Relaxed structures from a DFT study of 4H-SiC (P63mc) with In on 6.25% of the C sites (3.0×10²¹ cm⁻³); periodic array of neutral dopants, site beside 4 Si (hexagonal), at the undoped r2SCAN lattice

They can include metastable forms, forms that only their symmetry keeps from distorting, and reference structures, such as a clean host or a free molecule. Many lattices were held, and may come from another functional.

A doped cell (InSi16C15), relaxed in r2SCAN on the undoped crystal's lattice:
{"group": "P3m1", "cell": {"a": 6.156, "c": 10.077}, "sites": [["C", "1a", 0, 0, 0.6863], ["C", "1b", "1/3", "2/3", 0.9374], ["C", "1c", "2/3", "1/3", 0.4398], ["C", "3d", 0.0005, 0.5003, 0.6877], ["C", "3d", 0.1693, 0.3386, 0.4493], ["C", "3d", 0.3426, 0.1713, 0.9271], ["C", "3d", 0.5063, 0.0127, 0.1818], ["In", "1a", 0, 0, 0.186], ["Si", "1a", 0, 0, 0.4991], ["Si", "1a", 0, 0, 0.9607], ["Si", "1b", "1/3", "2/3", 0.7497], ["Si", "1c", "2/3", "1/3", 0.2513], ["Si", "3d", 0.2069, 0.4138, 0.2711], ["Si", "3d", 0.3381, 0.169, 0.7451], ["Si", "3d", 0.5003, 0.0005, 0.5064], ["Si", "3d", 0.5011, 0.0023, 0.9952]]}

A doped cell (InSi16C15), relaxed in r2SCAN on the undoped crystal's lattice:
{"group": "P3m1", "cell": {"a": 6.156, "c": 10.077}, "sites": [["C", "1a", 0, 0, 0.1866], ["C", "1a", 0, 0, 0.6866], ["C", "1b", "1/3", "2/3", 0.9391], ["C", "3d", 0.0032, 0.5016, 0.7019], ["C", "3d", 0.0102, 0.5051, 0.1779], ["C", "3d", 0.162, 0.3239, 0.433], ["C", "3d", 0.3314, 0.1657, 0.9391], ["In", "1c", "2/3", "1/3", 0.4373], ["Si", "1a", 0, 0, 0.0009], ["Si", "1a", 0, 0, 0.4993], ["Si", "1b", "1/3", "2/3", 0.761], ["Si", "1c", "2/3", "1/3", 0.2106], ["Si", "3d", 0.0051, 0.5025, 0.9958], ["Si", "3d", 0.0789, 0.5394, 0.5242], ["Si", "3d", 0.1673, 0.3345, 0.2457], ["Si", "3d", 0.3317, 0.1659, 0.754]]}
